Relaxed structures: amorphous Ta0.5Tb0.5O1.71N0.19 on 4H-SiC

The learned potential PET-MAD made the insulator by melting and quenching. DFT then relaxed each cell, the stacks only partly.

A periodic stack with two interfaces, and hydrogen caps where the channel is cut (C120H24N8O64Si120Ta16Tb16), relaxed in r2SCAN:
368
Lattice="9.2284 5.328 0 -9.2284 5.328 0 0 0 44.2037" pbc="T T T"
Si -4.607 2.703 0.047
Si -1.535 2.663 0.023
Si 1.528 2.7 0.011
Si -6.208 5.311 0.021
Si -0.045 5.333 0.011
Si 3.08 5.361 -0.003
Si 1.553 7.967 0.01
C -3.062 1.784 0.64
C 0.01 1.775 0.61
C 3.051 1.792 0.609
C -1.568 4.437 0.621
C 1.525 4.474 0.606
C 4.618 4.454 0.58
C -3.107 7.127 0.592
C -0.014 7.095 0.625
C 3.09 7.104 0.648
C 1.503 9.748 0.646
C -1.546 9.759 0.599
C -4.645 4.467 0.664
Si -3.071 1.777 2.52
Si 0.006 1.772 2.513
Si 3.073 1.778 2.507
Si -4.619 4.446 2.523
Si -1.547 4.438 2.514
Si 4.618 4.442 2.5
Si 1.536 4.45 2.512
Si -3.085 7.11 2.499
Si -0.002 7.1 2.513
Si 3.079 7.101 2.52
Si -1.539 9.763 2.505
Si 1.53 9.762 2.518
C -1.538 0.888 3.142
C 1.538 0.888 3.142
C -6.152 3.552 3.142
C -3.076 3.552 3.142
C 0 3.552 3.142
C 3.076 3.552 3.142
C 6.152 3.552 3.142
C -4.614 6.216 3.142
C -1.538 6.216 3.142
C 1.538 6.216 3.142
C 4.614 6.216 3.142
C 0 8.88 3.142
Si -1.538 0.888 5.036
Si 1.538 0.888 5.036
Si -6.152 3.552 5.036
Si -3.076 3.552 5.036
Si 0 3.552 5.036
Si 3.076 3.552 5.036
Si 6.152 3.552 5.036
Si -4.614 6.216 5.036
Si -1.538 6.216 5.036
Si 1.538 6.216 5.036
Si 4.614 6.216 5.036
Si 0 8.88 5.036
C -3.076 1.776 5.666
C 0 1.776 5.666
C 3.076 1.776 5.666
C -7.69 4.44 5.666
C -4.614 4.44 5.666
C -1.538 4.44 5.666
C 1.538 4.44 5.666
C 4.614 4.44 5.666
C 7.69 4.44 5.666
C -3.076 7.104 5.666
C 0 7.104 5.666
C 3.076 7.104 5.666
Si -3.076 1.776 7.554
Si 0 1.776 7.554
Si 3.076 1.776 7.554
Si -7.69 4.44 7.554
Si -4.614 4.44 7.554
Si -1.538 4.44 7.554
Si 1.538 4.44 7.554
Si 4.614 4.44 7.554
Si 7.69 4.44 7.554
Si -3.076 7.104 7.554
Si 0 7.104 7.554
Si 3.076 7.104 7.554
C 0 0 8.178
C -4.614 2.664 8.178
C -1.538 2.664 8.178
C 1.538 2.664 8.178
C 4.614 2.664 8.178
C -6.152 5.328 8.178
C -3.076 5.328 8.178
C 0 5.328 8.178
C 3.076 5.328 8.178
C 6.152 5.328 8.178
C -1.538 7.992 8.178
C 1.538 7.992 8.178
Si 0 0 10.071
Si -4.614 2.664 10.071
Si -1.538 2.664 10.071
Si 1.538 2.664 10.071
Si 4.614 2.664 10.071
Si -6.152 5.328 10.071
Si -3.076 5.328 10.071
Si 0 5.328 10.071
Si 3.076 5.328 10.071
Si 6.152 5.328 10.071
Si -1.538 7.992 10.071
Si 1.538 7.992 10.071
C -3.076 1.776 10.702
C 0 1.776 10.702
C 3.076 1.776 10.702
C -7.69 4.44 10.702
C -4.614 4.44 10.702
C -1.538 4.44 10.702
C 1.538 4.44 10.702
C 4.614 4.44 10.702
C 7.69 4.44 10.702
C -3.076 7.104 10.702
C 0 7.104 10.702
C 3.076 7.104 10.702
H -3.076 1.776 11.772
H 0 1.776 11.772
H 3.076 1.776 11.772
H -7.69 4.44 11.772
H -4.614 4.44 11.772
H -1.538 4.44 11.772
H 1.538 4.44 11.772
H 4.614 4.44 11.772
H 7.69 4.44 11.772
H -3.076 7.104 11.772
H 0 7.104 11.772
H 3.076 7.104 11.772
H -3.076 1.776 15.632
H 0 1.776 15.632
H 3.076 1.776 15.632
H -7.69 4.44 15.632
H -4.614 4.44 15.632
H -1.538 4.44 15.632
H 1.538 4.44 15.632
H 4.614 4.44 15.632
H 7.69 4.44 15.632
H -3.076 7.104 15.632
H 0 7.104 15.632
H 3.076 7.104 15.632
C -3.076 1.776 16.702
C 0 1.776 16.702
C 3.076 1.776 16.702
C -7.69 4.44 16.702
C -4.614 4.44 16.702
C -1.538 4.44 16.702
C 1.538 4.44 16.702
C 4.614 4.44 16.702
C 7.69 4.44 16.702
C -3.076 7.104 16.702
C 0 7.104 16.702
C 3.076 7.104 16.702
Si 0 0 17.333
Si -4.614 2.664 17.333
Si -1.538 2.664 17.333
Si 1.538 2.664 17.333
Si 4.614 2.664 17.333
Si -6.152 5.328 17.333
Si -3.076 5.328 17.333
Si 0 5.328 17.333
Si 3.076 5.328 17.333
Si 6.152 5.328 17.333
Si -1.538 7.992 17.333
Si 1.538 7.992 17.333
C 0 0 19.227
C -4.614 2.664 19.227
C -1.538 2.664 19.227
C 1.538 2.664 19.227
C 4.614 2.664 19.227
C -6.152 5.328 19.227
C -3.076 5.328 19.227
C 0 5.328 19.227
C 3.076 5.328 19.227
C 6.152 5.328 19.227
C -1.538 7.992 19.227
C 1.538 7.992 19.227
Si -3.076 1.776 19.85
Si 0 1.776 19.85
Si 3.076 1.776 19.85
Si -7.69 4.44 19.85
Si -4.614 4.44 19.85
Si -1.538 4.44 19.85
Si 1.538 4.44 19.85
Si 4.614 4.44 19.85
Si 7.69 4.44 19.85
Si -3.076 7.104 19.85
Si 0 7.104 19.85
Si 3.076 7.104 19.85
C -3.076 1.776 21.738
C 0 1.776 21.738
C 3.076 1.776 21.738
C -7.69 4.44 21.738
C -4.614 4.44 21.738
C -1.538 4.44 21.738
C 1.538 4.44 21.738
C 4.614 4.44 21.738
C 7.69 4.44 21.738
C -3.076 7.104 21.738
C 0 7.104 21.738
C 3.076 7.104 21.738
Si -1.538 0.888 22.369
Si 1.538 0.888 22.369
Si -6.152 3.552 22.369
Si -3.076 3.552 22.369
Si 0 3.552 22.369
Si 3.076 3.552 22.369
Si 6.152 3.552 22.369
Si -4.614 6.216 22.369
Si -1.538 6.216 22.369
Si 1.538 6.216 22.369
Si 4.614 6.216 22.369
Si 0 8.88 22.369
C -1.538 0.888 24.262
C 1.538 0.888 24.262
C -6.152 3.552 24.262
C -3.076 3.552 24.262
C 0 3.552 24.262
C 3.076 3.552 24.262
C 6.152 3.552 24.262
C -4.614 6.216 24.262
C -1.538 6.216 24.262
C 1.538 6.216 24.262
C 4.614 6.216 24.262
C 0 8.88 24.262
Si -3.068 1.778 24.892
Si -0.008 1.766 24.895
Si -4.6 4.427 24.894
Si -1.537 4.447 24.899
Si 1.546 4.449 24.873
Si 4.615 4.438 24.879
Si -6.162 7.089 24.877
Si -3.079 7.105 24.907
Si -0.008 7.108 24.906
Si 3.08 7.108 24.891
Si -1.528 9.767 24.903
Si 1.538 9.76 24.902
C -6.196 7.052 26.746
C -3.046 1.768 26.785
C -0.017 1.762 26.791
C -4.553 4.391 26.775
C 4.626 4.43 26.762
C -1.521 4.465 26.8
C 1.568 4.468 26.756
C -3.101 7.115 26.806
C -0.021 7.117 26.815
C 3.091 7.102 26.78
C 1.554 9.733 26.791
C -1.506 9.766 26.802
Si 1.517 2.684 27.305
Si 4.529 2.642 27.372
Si -1.53 2.69 27.41
Si -6.093 5.233 27.38
Si -3.072 5.348 27.448
Si 0.028 5.349 27.387
Si 3.122 5.334 27.371
Si 6.182 5.31 27.352
Si 4.644 7.94 27.438
Si 1.547 7.963 27.424
Si -9.185 5.305 27.472
Si -1.576 8.01 27.466
O 1.351 2.806 28.932
O 4.234 2.596 28.956
O -5.95 5.048 28.979
O 6.122 5.305 28.994
O -1.5 2.923 29.074
O -9.044 5.252 29.115
O 0.191 5.314 29.059
O -3.101 5.416 29.097
O 3.226 5.454 29.058
O 4.747 7.723 29.085
O 1.539 7.776 29.064
O -1.695 8.095 29.111
Tb -7.108 6.398 30.114
Ta -0.026 3.643 30.246
Ta 4.911 5.836 30.383
Ta 1.842 6.291 30.387
Tb -3.543 7.367 30.389
Tb -3.499 3.748 30.544
Tb -0.444 9.075 30.723
O 0.393 2.042 31.148
O 1.439 4.573 31.166
O 4.995 4.183 31.251
N 3.368 6.547 31.542
O 6.112 6.91 31.471
O 0.795 7.403 31.512
N -1.36 4.134 31.635
O -5.761 7.116 31.707
O -1.696 7.384 31.746
O -7.089 4.835 31.831
N -3.69 5.617 32.04
Ta -1.928 5.739 32.604
Tb -0.921 1.891 32.805
O -4.907 3.588 32.754
N 8.2 4.866 32.79
Ta -5.582 5.496 32.903
Tb 2.15 8.176 33.027
Tb 3.63 3.562 33.063
Tb 5.004 6.922 33.536
O 5.274 4.717 33.99
O -5.185 6.925 34.209
O 2.105 4.598 34.319
O -6.595 4.666 34.442
Ta 7.22 4.667 34.367
O -2.313 1.459 34.52
O -1.783 5.438 34.475
O 0.195 2.421 34.595
O 3.261 7.042 34.803
O 0.706 7.284 34.765
O -1.886 8.119 34.803
Ta 1.931 5.901 35.547
N 8.404 5.193 35.903
Ta -1.266 6.7 35.914
Tb 1.018 9.265 35.964
Ta -0.722 1.778 36.068
Tb -4.933 5.992 36.263
O 0.215 5.518 36.574
O -2.013 2.793 36.921
O -2.767 6.489 37.001
O 2.746 5.133 37.205
O -6.86 5.162 37.193
O 2.088 7.782 37.302
O -0.539 7.914 37.298
O -4.537 4.206 37.516
O 5.861 4.375 37.484
O 0.549 1.882 37.581
O 3.521 2.051 37.724
Ta 4.395 5.212 38.16
O 4.618 7.024 38.382
Ta -6.09 3.604 38.518
Ta 2.039 1.306 38.582
Tb 0.926 6.298 38.678
Tb -2.178 8.286 38.72
Tb -2.864 3.36 38.777
N -7.08 4.948 39.624
O 2.323 7.56 39.849
O -4.72 3.737 40.021
N 4.251 4.664 39.992
O -0.473 7.269 40.043
O 7.93 4.59 40.143
O -3.142 6.801 40.12
O 2.862 2.117 40.238
O -1.331 4.55 40.235
O -2.833 1.691 40.294
O 1.438 4.42 40.349
O -0.115 1.903 40.394
Tb 4.192 6.972 41.018
Tb 0.762 8.964 41.04
Tb -5.041 5.682 41.067
Ta -0.026 3.568 41.286
Ta 3.18 3.729 41.253
Ta 7.66 6.051 41.256
Ta -1.822 6.283 41.379
O 4.353 2.745 42.492
O 1.485 2.959 42.545
O -0.225 5.235 42.534
O 3.16 5.292 42.523
O 9.114 5.299 42.532
N -3.105 5.488 42.491
O 6.301 5.477 42.539
O -1.461 7.838 42.531
O -1.335 2.602 42.557
O -6.365 5.298 42.63
O 1.613 7.865 42.615
O -4.521 2.783 42.668
Si 4.573 2.677 44.169
Si -3.129 5.332 44.193
Si 6.168 5.355 44.196
Si -1.543 7.976 44.192
Si -0.002 10.642 44.197

A periodic stack with two interfaces, and hydrogen caps where the channel is cut (C120H24N8O64Si120Ta16Tb16), relaxed in r2SCAN:
368
Lattice="9.2284 5.328 0 -9.2284 5.328 0 0 0 46.3105" pbc="T T T"
Si 1.52 2.637 0.033
Si 6.147 5.308 0.018
Si -1.568 8.003 0.007
Si 0.02 10.631 0.009
Si -3.067 5.296 0.106
Si 3.06 5.293 0.083
Si -4.614 7.96 0.069
C -0.009 1.759 0.623
C -4.616 4.395 0.608
C 1.504 4.423 0.615
C 4.608 4.413 0.645
C -6.163 7.08 0.614
C -0.043 7.086 0.604
C 3.047 7.072 0.623
C 6.115 7.083 0.585
C 1.555 9.746 0.608
C -1.538 9.766 0.643
C -1.538 4.394 0.655
C -3.086 7.088 0.655
Si -0.002 1.775 2.513
Si -7.683 4.435 2.496
Si -4.618 4.424 2.497
Si -1.535 4.427 2.525
Si 1.527 4.439 2.517
Si 4.615 4.436 2.532
Si -6.154 7.095 2.512
Si -3.078 7.104 2.535
Si -0.009 7.101 2.502
Si 3.074 7.101 2.507
Si 6.143 7.104 2.491
Si -1.535 9.768 2.517
C -1.538 0.888 3.142
C 1.538 0.888 3.142
C -6.152 3.552 3.142
C -3.076 3.552 3.142
C 0 3.552 3.142
C 3.076 3.552 3.142
C 6.152 3.552 3.142
C -4.614 6.216 3.142
C -1.538 6.216 3.142
C 1.538 6.216 3.142
C 4.614 6.216 3.142
C 0 8.88 3.142
Si -1.538 0.888 5.036
Si 1.538 0.888 5.036
Si -6.152 3.552 5.036
Si -3.076 3.552 5.036
Si 0 3.552 5.036
Si 3.076 3.552 5.036
Si 6.152 3.552 5.036
Si -4.614 6.216 5.036
Si -1.538 6.216 5.036
Si 1.538 6.216 5.036
Si 4.614 6.216 5.036
Si 0 8.88 5.036
C -3.076 1.776 5.666
C 0 1.776 5.666
C 3.076 1.776 5.666
C -7.69 4.44 5.666
C -4.614 4.44 5.666
C -1.538 4.44 5.666
C 1.538 4.44 5.666
C 4.614 4.44 5.666
C 7.69 4.44 5.666
C -3.076 7.104 5.666
C 0 7.104 5.666
C 3.076 7.104 5.666
Si -3.076 1.776 7.554
Si 0 1.776 7.554
Si 3.076 1.776 7.554
Si -7.69 4.44 7.554
Si -4.614 4.44 7.554
Si -1.538 4.44 7.554
Si 1.538 4.44 7.554
Si 4.614 4.44 7.554
Si 7.69 4.44 7.554
Si -3.076 7.104 7.554
Si 0 7.104 7.554
Si 3.076 7.104 7.554
C 0 0 8.178
C -4.614 2.664 8.178
C -1.538 2.664 8.178
C 1.538 2.664 8.178
C 4.614 2.664 8.178
C -6.152 5.328 8.178
C -3.076 5.328 8.178
C 0 5.328 8.178
C 3.076 5.328 8.178
C 6.152 5.328 8.178
C -1.538 7.992 8.178
C 1.538 7.992 8.178
Si 0 0 10.071
Si -4.614 2.664 10.071
Si -1.538 2.664 10.071
Si 1.538 2.664 10.071
Si 4.614 2.664 10.071
Si -6.152 5.328 10.071
Si -3.076 5.328 10.071
Si 0 5.328 10.071
Si 3.076 5.328 10.071
Si 6.152 5.328 10.071
Si -1.538 7.992 10.071
Si 1.538 7.992 10.071
C -3.076 1.776 10.702
C 0 1.776 10.702
C 3.076 1.776 10.702
C -7.69 4.44 10.702
C -4.614 4.44 10.702
C -1.538 4.44 10.702
C 1.538 4.44 10.702
C 4.614 4.44 10.702
C 7.69 4.44 10.702
C -3.076 7.104 10.702
C 0 7.104 10.702
C 3.076 7.104 10.702
H -3.076 1.776 11.772
H 0 1.776 11.772
H 3.076 1.776 11.772
H -7.69 4.44 11.772
H -4.614 4.44 11.772
H -1.538 4.44 11.772
H 1.538 4.44 11.772
H 4.614 4.44 11.772
H 7.69 4.44 11.772
H -3.076 7.104 11.772
H 0 7.104 11.772
H 3.076 7.104 11.772
H -3.076 1.776 15.632
H 0 1.776 15.632
H 3.076 1.776 15.632
H -7.69 4.44 15.632
H -4.614 4.44 15.632
H -1.538 4.44 15.632
H 1.538 4.44 15.632
H 4.614 4.44 15.632
H 7.69 4.44 15.632
H -3.076 7.104 15.632
H 0 7.104 15.632
H 3.076 7.104 15.632
C -3.076 1.776 16.702
C 0 1.776 16.702
C 3.076 1.776 16.702
C -7.69 4.44 16.702
C -4.614 4.44 16.702
C -1.538 4.44 16.702
C 1.538 4.44 16.702
C 4.614 4.44 16.702
C 7.69 4.44 16.702
C -3.076 7.104 16.702
C 0 7.104 16.702
C 3.076 7.104 16.702
Si 0 0 17.333
Si -4.614 2.664 17.333
Si -1.538 2.664 17.333
Si 1.538 2.664 17.333
Si 4.614 2.664 17.333
Si -6.152 5.328 17.333
Si -3.076 5.328 17.333
Si 0 5.328 17.333
Si 3.076 5.328 17.333
Si 6.152 5.328 17.333
Si -1.538 7.992 17.333
Si 1.538 7.992 17.333
C 0 0 19.227
C -4.614 2.664 19.227
C -1.538 2.664 19.227
C 1.538 2.664 19.227
C 4.614 2.664 19.227
C -6.152 5.328 19.227
C -3.076 5.328 19.227
C 0 5.328 19.227
C 3.076 5.328 19.227
C 6.152 5.328 19.227
C -1.538 7.992 19.227
C 1.538 7.992 19.227
Si -3.076 1.776 19.85
Si 0 1.776 19.85
Si 3.076 1.776 19.85
Si -7.69 4.44 19.85
Si -4.614 4.44 19.85
Si -1.538 4.44 19.85
Si 1.538 4.44 19.85
Si 4.614 4.44 19.85
Si 7.69 4.44 19.85
Si -3.076 7.104 19.85
Si 0 7.104 19.85
Si 3.076 7.104 19.85
C -3.076 1.776 21.738
C 0 1.776 21.738
C 3.076 1.776 21.738
C -7.69 4.44 21.738
C -4.614 4.44 21.738
C -1.538 4.44 21.738
C 1.538 4.44 21.738
C 4.614 4.44 21.738
C 7.69 4.44 21.738
C -3.076 7.104 21.738
C 0 7.104 21.738
C 3.076 7.104 21.738
Si -1.538 0.888 22.369
Si 1.538 0.888 22.369
Si -6.152 3.552 22.369
Si -3.076 3.552 22.369
Si 0 3.552 22.369
Si 3.076 3.552 22.369
Si 6.152 3.552 22.369
Si -4.614 6.216 22.369
Si -1.538 6.216 22.369
Si 1.538 6.216 22.369
Si 4.614 6.216 22.369
Si 0 8.88 22.369
C -1.538 0.888 24.262
C 1.538 0.888 24.262
C -6.152 3.552 24.262
C -3.076 3.552 24.262
C 0 3.552 24.262
C 3.076 3.552 24.262
C 6.152 3.552 24.262
C -4.614 6.216 24.262
C -1.538 6.216 24.262
C 1.538 6.216 24.262
C 4.614 6.216 24.262
C 0 8.88 24.262
Si -3.076 1.785 24.882
Si 0.003 1.78 24.893
Si 3.076 1.776 24.904
Si -7.686 4.446 24.904
Si -4.62 4.438 24.884
Si -1.53 4.436 24.86
Si 1.549 4.439 24.901
Si 4.617 4.44 24.912
Si 7.69 4.449 24.876
Si -3.073 7.108 24.872
Si 0.007 7.111 24.875
Si 3.07 7.104 24.918
C -1.503 4.452 26.729
C -3.075 1.82 26.765
C 0.011 1.805 26.787
C 3.087 1.79 26.785
C -4.614 4.447 26.768
C -7.679 4.474 26.8
C 1.57 4.455 26.802
C 4.643 4.45 26.834
C 7.697 4.481 26.755
C -3.052 7.118 26.754
C 0.018 7.136 26.751
C 3.067 7.116 26.848
Si -3.054 5.328 27.277
Si 0.033 5.364 27.312
Si -1.517 8.028 27.34
Si 0.007 0.043 27.366
Si -4.62 2.687 27.402
Si -1.523 2.689 27.401
Si 6.185 5.394 27.392
Si -4.596 7.967 27.404
Si 1.564 2.675 27.458
Si 3.098 5.322 27.484
Si -6.133 5.355 27.468
Si 1.521 8.042 27.457
O -2.973 5.263 28.91
O -0.055 0.048 29.044
O -0.024 5.407 28.97
O 6.219 5.605 29.042
O -4.505 7.864 29.039
O -1.4 8.202 28.966
O 1.537 2.648 29.066
N -1.614 2.769 29.15
O -6.021 5.35 29.076
O 3.185 5.301 29.141
O 4.603 7.939 29.09
N 1.359 8.164 29.196
Ta -1.381 4.695 30.054
Ta -0.068 9.04 30.111
Ta -3.132 2.095 30.291
Tb 5.05 4.249 30.353
Tb -4.457 5.961 30.427
Tb 2.743 6.936 30.557
Tb 0.438 1.819 30.671
O -3.143 3.732 31.203
O 4.776 6.327 31.227
O -2.006 9.273 31.175
N -2.036 6.096 31.254
O -0.353 3.882 31.404
O -8.534 5.006 31.503
O -0.003 7.818 31.712
O -1.76 1.464 31.765
O -4.106 7.831 31.792
Ta -2.127 7.741 32.272
O -5.438 5.361 32.372
O 2.418 8.487 32.433
O 1.834 1.735 32.516
O 1.799 5.832 32.704
Ta -7.18 5.233 32.988
Tb -1.572 4.733 33.111
Ta 1.105 7.482 33.33
Ta -2.074 1.384 33.631
Tb -5.11 7.237 33.747
O -3.075 6.237 33.824
O -0.759 6.882 33.823
O -2.657 8.768 33.902
O 5.554 6.084 34.142
O 0.274 3.971 34.186
O 0.77 9.27 34.286
O -2.158 3.036 34.438
O 3.53 4.032 34.351
Ta 1.863 4.802 34.668
O -0.693 0.847 34.805
O -6.613 5.849 34.782
O 1.866 6.721 35.1
Ta -2.281 7.324 35.36
Tb 5.427 4.536 35.628
N -4.048 7.526 35.915
Ta 0.041 9.919 36.005
Tb -0.407 2.881 36.136
N -1.58 9.045 36.251
N 1.512 4.064 36.447
O -4.974 3.786 36.486
O -1.39 5.965 36.473
Tb 2.947 7.682 36.895
Tb -5.249 5.818 37.036
O 4.068 5.624 37.065
O 1.184 8.971 37.099
O 0.201 0.902 37.279
Ta 2.899 4.272 37.794
O -1.272 3.621 38.045
Ta -1.783 5.381 38.233
O 3.728 2.71 38.389
O -3.554 5.564 38.454
O -6.526 5.341 38.797
Ta -8.232 5.875 39.072
N 2.269 4.851 39.403
O -0.899 6.286 39.633
O 0.116 9.915 40.018
O 1.24 2.043 40.128
Tb 3.3 3.05 40.591
Tb 0.582 5.034 40.921
Tb -0.72 8.157 41.14
O 0.941 6.991 41.789
O 2.27 4.437 42.199
O -2.605 7.546 42.211
O -0.388 3.532 42.274
O 3.122 1.872 42.429
O -2.974 4.487 42.379
O 7.765 4.708 42.376
O 4.709 4.064 42.49
Tb -0.281 1.309 43.155
Tb -4.378 5.889 43.264
Ta 6.457 3.793 43.377
Tb 2.702 6.937 43.415
Ta 3.063 3.433 43.588
Ta -1.569 4.227 43.619
N -1.569 2.582 44.545
O -0.191 5.237 44.63
O -5.941 5.338 44.634
O 4.353 7.826 44.581
O 0.072 0.044 44.713
O 1.622 2.678 44.653
O 3.042 5.123 44.711
O 6.117 5.176 44.693
O 1.436 7.873 44.691
O -4.591 7.993 44.665
O -1.749 8.128 44.689
O -2.911 5.329 44.782
Si -6.128 5.289 46.237
Si 4.56 7.947 46.191
Si -1.566 2.61 46.29
Si -0.047 5.312 46.281
Si 1.499 7.969 46.302
